Relaxed crystal structures

Zn3CoTe5 (P63/mmc), relaxed in r2SCAN+rVV10:
{"group": "P6_3/mmc", "cell": {"a": 4.226, "c": 30.699}, "sites": [["Zn", "2a", 0, 0, 0], ["Zn", "4f", "1/3", "2/3", 0.1309], ["Co", "2b", 0, 0, 0.25], ["Te", "2c", "1/3", "2/3", 0.25], ["Te", "4e", 0, 0, 0.1643], ["Te", "4f", "1/3", "2/3", 0.0477]]}

Zn3CoTe5 (Pmma), relaxed in r2SCAN+rVV10:
{"group": "Pmma", "cell": {"a": 19.922, "b": 4.158, "c": 5.661}, "sites": [["Co", "2a", 0, 0, 0], ["Te", "4i", 0.1305, 0, 0.1713], ["Te", "4j", 0.0342, 0.5, 0.7226], ["Zn", "4j", 0.1411, 0.5, 0.4451], ["Te", "2f", 0.25, 0.5, 0.687], ["Zn", "2e", 0.25, 0, 0.9626]]}

Zn3CoTe5 (P21), relaxed in r2SCAN+rVV10:
{"group": "P2_1", "cell": {"a": 6.199, "b": 6.157, "c": 49.895, "beta": 92.55}, "sites": [["Co", "2a", 0.7495, 0, 0.0003], ["Te", "2a", 0.6258, 0.6312, 0.0171], ["Te", "2a", 0.126, 0.8689, 0.0168], ["Te", "2a", 0.1335, 0.364, 0.0474], ["Te", "2a", 0.6301, 0.1363, 0.0483], ["Co", "2a", 0.7716, 0.5128, 0.0635], ["Co", "2a", 0.2665, -0.0133, 0.0627], ["Te", "2a", 0.9095, 0.876, 0.0803], ["Te", "2a", 0.4175, 0.6232, 0.0814], ["Te", "2a", 0.3735, 0.0275, 0.1146], ["Te", "2a", 0.9241, 0.4174, 0.1128], ["Zn", "2a", 0.637, 0.2758, 0.1445], ["Zn", "2a", 0.1126, 0.7525, 0.1401], ["Te", "2a", 0.8799, -0.0073, 0.1725], ["Te", "2a", 0.3778, 0.5092, 0.1726], ["Zn", "2a", 0.1449, 0.2446, 0.2018], ["Zn", "2a", 0.6427, 0.7485, 0.2032], ["Te", "2a", 0.404, 0.0002, 0.2327], ["Te", "2a", 0.9056, 0.495, 0.2322], ["Zn", "2a", 0.6659, 0.249, 0.2625], ["Zn", "2a", 0.1641, 0.7473, 0.2622], ["Te", "2a", 0.9257, -0.0027, 0.2923], ["Te", "2a", 0.4257, 0.4988, 0.2923], ["Zn", "2a", 0.1866, 0.2478, 0.3222], ["Zn", "2a", 0.6862, 0.7482, 0.3223], ["Te", "2a", 0.4471, -0.0017, 0.3522], ["Te", "2a", 0.9472, 0.4978, 0.3522], ["Zn", "2a", 0.7079, 0.2482, 0.3821], ["Zn", "2a", 0.2077, 0.748, 0.3821], ["Te", "2a", 0.9685, -0.002, 0.412], ["Te", "2a", 0.4685, 0.4981, 0.412], ["Zn", "2a", 0.2293, 0.248, 0.442], ["Zn", "2a", 0.7292, 0.7481, 0.442], ["Te", "2a", 0.49, -0.0019, 0.472], ["Te", "2a", 0.99, 0.498, 0.472], ["Co", "2a", 0.75, 0.248, 0.5]]}

Zn3CoTe4 (P-4m2), relaxed in r2SCAN+rVV10:
{"group": "P-4m2", "cell": {"a": 4.271, "c": 12.069}, "sites": [["Co", "1a", 0, 0, 0], ["Zn", "1d", 0, 0, 0.5], ["Zn", "2f", 0.5, 0.5, 0.2465], ["Te", "2g", 0, 0.5, 0.1191], ["Te", "2g", 0, 0.5, 0.6267]]}

Zn3CoTe5 (Pmn21), relaxed in r2SCAN+rVV10:
{"group": "Pmn2_1", "cell": {"a": 4.133, "b": 72.499, "c": 6.238}, "sites": [["Te", "2a", 0, 0.0021, 0.5591], ["Co", "2a", 0, 0.0181, -0.0766], ["Te", "2a", 0, 0.0343, 0.2879], ["Te", "2a", 0.5, 0.0381, 0.7853], ["Co", "2a", 0.5, 0.0545, 0.4244], ["Te", "2a", 0.5, 0.0702, 0.0587], ["Te", "2a", 0, 0.0749, 0.5601], ["Co", "2a", 0, 0.0885, -0.0734], ["Te", "2a", 0, 0.107, 0.2774], ["Te", "2a", 0.5, 0.1098, 0.8111], ["Co", "2a", 0.5, 0.125, 0.445], ["Te", "2a", 0.5, 0.1565, 0.2131], ["Te", "2a", 0, 0.1403, 0.63], ["Zn", "2a", 0, 0.1617, -0.0294], ["Zn", "2a", 0.5, 0.187, 0.4556], ["Te", "2a", 0, 0.1906, 0.7158], ["Te", "2a", 0.5, 0.2178, 0.2187], ["Zn", "2a", 0, 0.2198, 0.9629], ["Zn", "2a", 0.5, 0.2477, 0.4598], ["Te", "2a", 0, 0.2489, 0.7162], ["Te", "2a", 0.5, 0.2776, 0.2176], ["Zn", "2a", 0, 0.2784, 0.9613], ["Zn", "2a", 0.5, 0.3073, 0.4602], ["Te", "2a", 0, 0.3078, 0.7167], ["Te", "2a", 0.5, 0.3371, 0.2172], ["Zn", "2a", 0, 0.3373, 0.9607], ["Zn", "2a", 0.5, 0.3667, 0.4603], ["Te", "2a", 0, 0.3668, 0.7169], ["Te", "2a", 0.5, 0.3963, 0.217], ["Zn", "2a", 0, 0.3964, 0.9605], ["Zn", "2a", 0.5, 0.426, 0.4604], ["Te", "2a", 0, 0.426, 0.7169], ["Te", "2a", 0.5, 0.4556, 0.217], ["Zn", "2a", 0, 0.4556, 0.9605], ["Zn", "2a", 0.5, 0.4852, 0.4604], ["Te", "2a", 0, 0.4852, 0.7169]]}

Zn3CoTe5 (P3), relaxed in r2SCAN+rVV10:
{"group": "P3", "cell": {"a": 7.465, "c": 39.316}, "sites": [["Te", "1c", "2/3", "1/3", 0], ["Te", "3d", 0.1684, 0.3366, -0.0017], ["Co", "1b", "1/3", "2/3", 0.033], ["Co", "3d", 0.8343, 0.6695, 0.0314], ["Te", "1a", 0, 0, 0.0651], ["Te", "3d", 0.5006, 0.0003, 0.0658], ["Te", "1c", "2/3", "1/3", 0.1393], ["Te", "3d", 0.1626, 0.3337, 0.1398], ["Co", "1b", "1/3", "2/3", 0.1742], ["Co", "3d", 0.8394, 0.6676, 0.1733], ["Te", "1a", 0, 0, 0.208], ["Te", "3d", 0.4829, 0.0001, 0.2081], ["Zn", "3d", 0.3454, -0.0025, 0.2738], ["Te", "3d", 0.678, 0.0015, 0.2973], ["Zn", "3d", 0.671, 0.0006, 0.3645], ["Te", "1a", 0, 0, 0.3879], ["Te", "1b", "1/3", "2/3", 0.3856], ["Te", "1c", "2/3", "1/3", 0.3859], ["Zn", "1a", 0, 0, 0.4548], ["Zn", "1b", "1/3", "2/3", 0.453], ["Zn", "1c", "2/3", "1/3", 0.4532], ["Te", "3d", 0.3346, -0.0002, 0.4757], ["Zn", "3d", 0.3341, -0.0001, 0.5428], ["Te", "3d", 0.6673, 0.0001, 0.5648], ["Zn", "3d", 0.6669, 0.0002, 0.632], ["Te", "1a", 0, 0, 0.654], ["Te", "1b", "1/3", "2/3", 0.6539], ["Te", "1c", "2/3", "1/3", 0.6541], ["Zn", "1a", 0, 0, 0.7212], ["Zn", "1b", "1/3", "2/3", 0.721], ["Zn", "1c", "2/3", "1/3", 0.7213], ["Te", "3d", 0.3331, -0.0005, 0.7431], ["Zn", "3d", 0.3323, -0.0017, 0.8104], ["Te", "3d", 0.6674, 0.0021, 0.8322], ["Zn", "3d", 0.6674, -0.0074, 0.8995], ["Te", "1a", 0, 0, 0.923], ["Te", "1b", "1/3", "2/3", 0.9215], ["Te", "1c", "2/3", "1/3", 0.9214]]}

Zn3CoTe5 (P3), relaxed in r2SCAN+rVV10:
{"group": "P3", "cell": {"a": 7.459, "c": 39.415}, "sites": [["Te", "1c", "2/3", "1/3", 0], ["Te", "3d", 0.1684, 0.3329, 0.001], ["Co", "1b", "1/3", "2/3", 0.0337], ["Co", "3d", 0.8257, 0.6648, 0.0342], ["Te", "1a", 0, 0, 0.0676], ["Te", "3d", 0.5067, 0.0003, 0.0676], ["Te", "1c", "2/3", "1/3", 0.1412], ["Te", "3d", 0.1625, 0.334, 0.1417], ["Co", "1b", "1/3", "2/3", 0.1762], ["Co", "3d", 0.8395, 0.6673, 0.1751], ["Te", "1a", 0, 0, 0.2098], ["Te", "3d", 0.4827, 0.0002, 0.2098], ["Zn", "3d", 0.3451, -0.0026, 0.2754], ["Te", "3d", 0.6779, 0.0016, 0.2988], ["Zn", "3d", 0.671, 0.0006, 0.3659], ["Te", "1a", 0, 0, 0.3892], ["Te", "1b", "1/3", "2/3", 0.387], ["Te", "1c", "2/3", "1/3", 0.3873], ["Zn", "1a", 0, 0, 0.456], ["Zn", "1b", "1/3", "2/3", 0.4543], ["Zn", "1c", "2/3", "1/3", 0.4545], ["Te", "3d", 0.3346, -0.0002, 0.4769], ["Zn", "3d", 0.3341, -0.0001, 0.5439], ["Te", "3d", 0.6672, 0.0001, 0.5659], ["Zn", "3d", 0.6668, 0, 0.6329], ["Te", "1a", 0, 0, 0.6549], ["Te", "1b", "1/3", "2/3", 0.6548], ["Te", "1c", "2/3", "1/3", 0.6548], ["Zn", "1a", 0, 0, 0.722], ["Zn", "1b", "1/3", "2/3", 0.7219], ["Zn", "1c", "2/3", "1/3", 0.7219], ["Te", "3d", 0.3334, 0.0001, 0.7439], ["Zn", "3d", 0.3332, -0.0001, 0.8109], ["Te", "3d", 0.6667, 0.0001, 0.8329], ["Zn", "3d", 0.6663, -0.0047, 0.9003], ["Te", "3d", 0.3362, 0.0027, 0.9228]]}

Zn3CoTe5 (P3), relaxed in r2SCAN+rVV10:
{"group": "P3", "cell": {"a": 7.445, "c": 40.152}, "sites": [["Te", "1c", "2/3", "1/3", 0], ["Te", "3d", 0.1636, 0.3339, -0.0015], ["Co", "1b", "1/3", "2/3", 0.0328], ["Co", "3d", 0.8366, 0.6685, 0.0324], ["Te", "1a", 0, 0, 0.065], ["Te", "3d", 0.4977, -0.0007, 0.0658], ["Te", "1c", "2/3", "1/3", 0.1393], ["Te", "3d", 0.1701, 0.3327, 0.1382], ["Co", "1b", "1/3", "2/3", 0.1713], ["Co", "3d", 0.8305, 0.6691, 0.1719], ["Te", "1a", 0, 0, 0.2056], ["Te", "3d", 0.5032, -0.001, 0.2042], ["Zn", "1a", 0, 0, 0.2774], ["Zn", "1c", "2/3", "1/3", 0.2859], ["Te", "3d", 0.3314, -0.0234, 0.2886], ["Zn", "3d", 0.3303, -0.0027, 0.354], ["Te", "3d", 0.6668, 0.0019, 0.3765], ["Zn", "3d", 0.6669, 0.0006, 0.4419], ["Te", "1a", 0, 0, 0.4639], ["Te", "1b", "1/3", "2/3", 0.4638], ["Te", "1c", "2/3", "1/3", 0.4641], ["Zn", "1a", 0, 0, 0.5293], ["Zn", "1b", "1/3", "2/3", 0.5292], ["Zn", "1c", "2/3", "1/3", 0.5295], ["Te", "3d", 0.3331, -0.0003, 0.5514], ["Zn", "3d", 0.3331, -0.0003, 0.6168], ["Te", "3d", 0.6667, 0.0004, 0.6388], ["Zn", "3d", 0.6667, 0.0008, 0.7042], ["Te", "1a", 0, 0, 0.726], ["Te", "1b", "1/3", "2/3", 0.726], ["Te", "1c", "2/3", "1/3", 0.7268], ["Zn", "1a", 0, 0, 0.7914], ["Zn", "1b", "1/3", "2/3", 0.7913], ["Zn", "1c", "2/3", "1/3", 0.7925], ["Te", "3d", 0.3307, -0.0028, 0.8136], ["Zn", "3d", 0.3459, 0.0121, 0.8787], ["Te", "3d", 0.6672, 0.0038, 0.9048], ["Zn", "1c", "2/3", "1/3", 0.9349]]}

Zn3CoTe5 (Pm), relaxed in r2SCAN+rVV10:
{"group": "Pm", "cell": {"a": 6.321, "b": 4.107, "c": 73.213, "beta": 91.06}, "sites": [["Co", "1a", 0, 0, 0], ["Co", "1b", 0.4872, 0.5, 0.0016], ["Te", "1a", 0.3357, 0, 0.0196], ["Te", "1b", 0.8462, 0.5, 0.0185], ["Te", "1a", 0.641, 0, 0.9869], ["Te", "1b", 0.1473, 0.5, 0.9825], ["Co", "1a", 0.0525, 0, 0.0753], ["Co", "1b", 0.5535, 0.5, 0.0751], ["Te", "1a", 0.4038, 0, 0.0923], ["Te", "1b", 0.9028, 0.5, 0.0925], ["Te", "1a", 0.7035, 0, 0.0581], ["Te", "1b", 0.202, 0.5, 0.0585], ["Co", "1a", 0.1081, 0, 0.1484], ["Co", "1b", 0.6079, 0.5, 0.1484], ["Te", "1a", 0.4587, 0, 0.1653], ["Te", "1b", 0.9576, 0.5, 0.1654], ["Te", "1a", 0.7578, 0, 0.1312], ["Te", "1b", 0.2575, 0.5, 0.1312], ["Co", "1a", 0.1689, 0, 0.2226], ["Co", "1b", 0.6655, 0.5, 0.2228], ["Te", "1a", 0.5178, 0, 0.2403], ["Te", "1b", 1.0183, 0.5, 0.2376], ["Te", "1a", 0.8177, 0, 0.2048], ["Te", "1b", 0.321, 0.5, 0.2043], ["Zn", "1a", 0.6348, 0, 0.2756], ["Te", "1b", 0.8878, 0.5, 0.2778], ["Te", "1a", 0.3974, 0, 0.3047], ["Zn", "1b", 1.1456, 0.5, 0.3061], ["Zn", "1a", 0.6472, 0, 0.3339], ["Te", "1b", 0.9035, 0.5, 0.3348], ["Te", "1a", 0.4109, 0, 0.3633], ["Zn", "1b", 1.1545, 0.5, 0.3638], ["Zn", "1a", 0.6599, 0, 0.3926], ["Te", "1b", 0.9167, 0.5, 0.3929], ["Te", "1a", 0.4233, 0, 0.4219], ["Zn", "1b", 0.1667, 0.5, 0.422], ["Zn", "1a", 0.6726, 0, 0.4511], ["Te", "1b", 0.9293, 0.5, 0.4512], ["Te", "1a", 0.4357, 0, 0.4803], ["Zn", "1b", 0.1791, 0.5, 0.4803], ["Zn", "1a", 0.6852, 0, 0.5095], ["Te", "1b", 0.9419, 0.5, 0.5095], ["Te", "1a", 0.4482, 0, 0.5387], ["Zn", "1b", 0.1915, 0.5, 0.5387], ["Zn", "1a", 0.6978, 0, 0.5679], ["Te", "1b", 0.9545, 0.5, 0.5679], ["Te", "1a", 0.4607, 0, 0.5971], ["Zn", "1b", 0.204, 0.5, 0.5971], ["Zn", "1a", 0.7103, 0, 0.6262], ["Te", "1b", 0.967, 0.5, 0.6263], ["Te", "1a", 0.4732, 0, 0.6554], ["Zn", "1b", 0.2165, 0.5, 0.6555], ["Zn", "1a", 0.7228, 0, 0.6846], ["Te", "1b", 0.9795, 0.5, 0.6846], ["Te", "1a", 0.4857, 0, 0.7138], ["Zn", "1b", 0.229, 0.5, 0.7138], ["Zn", "1a", 0.7354, 0, 0.743], ["Te", "1b", 0.9921, 0.5, 0.743], ["Te", "1a", 0.4982, 0, 0.7721], ["Zn", "1b", 0.2415, 0.5, 0.7723], ["Zn", "1a", 0.748, 0, 0.8013], ["Te", "1b", 1.0047, 0.5, 0.8015], ["Te", "1a", 0.5105, 0, 0.8304], ["Zn", "1b", 0.2539, 0.5, 0.8307], ["Zn", "1a", 0.7608, 0, 0.8595], ["Te", "1b", 1.0175, 0.5, 0.86], ["Te", "1a", 0.5221, 0, 0.8885], ["Zn", "1b", 0.2662, 0.5, 0.8894], ["Zn", "1a", 0.7772, 0, 0.9171], ["Te", "1b", 1.0296, 0.5, 0.9187], ["Te", "1a", 0.5334, 0, 0.9457], ["Zn", "1b", 0.2802, 0.5, 0.9479]]}

Zn3CoTe5 (P21/c), relaxed in r2SCAN+rVV10:
{"group": "P2_1/c", "cell": {"a": 37.469, "b": 7.458, "c": 6.923, "beta": 94.97}, "sites": [["Zn", "4e", 0.0318, 0.0949, 0.1669], ["Zn", "4e", 0.0882, 0.5889, 0.1974], ["Zn", "4e", 0.1451, 0.0888, 0.2227], ["Zn", "4e", 0.2044, 0.5893, 0.2517], ["Zn", "4e", 0.2585, 0.0992, 0.2733], ["Zn", "4e", 0.3184, 0.6211, 0.2916], ["Co", "4e", 0.4266, 0.629, 0.7264], ["Co", "4e", 0.4274, 0.121, 0.7257], ["Te", "4e", 0.0298, 0.0746, 0.7865], ["Te", "4e", 0.0879, 0.5788, 0.8201], ["Te", "4e", 0.1462, 0.0781, 0.8458], ["Te", "4e", 0.2027, 0.5771, 0.8732], ["Te", "4e", 0.2631, 0.0701, 0.9001], ["Te", "4e", 0.3168, 0.5546, 0.9241], ["Te", "4e", 0.3924, 0.6179, 0.3872], ["Te", "4e", 0.3965, 0.1233, 0.3893], ["Te", "4e", 0.4612, 0.1248, 0.0668], ["Te", "4e", 0.4618, 0.6281, 0.0638]]}
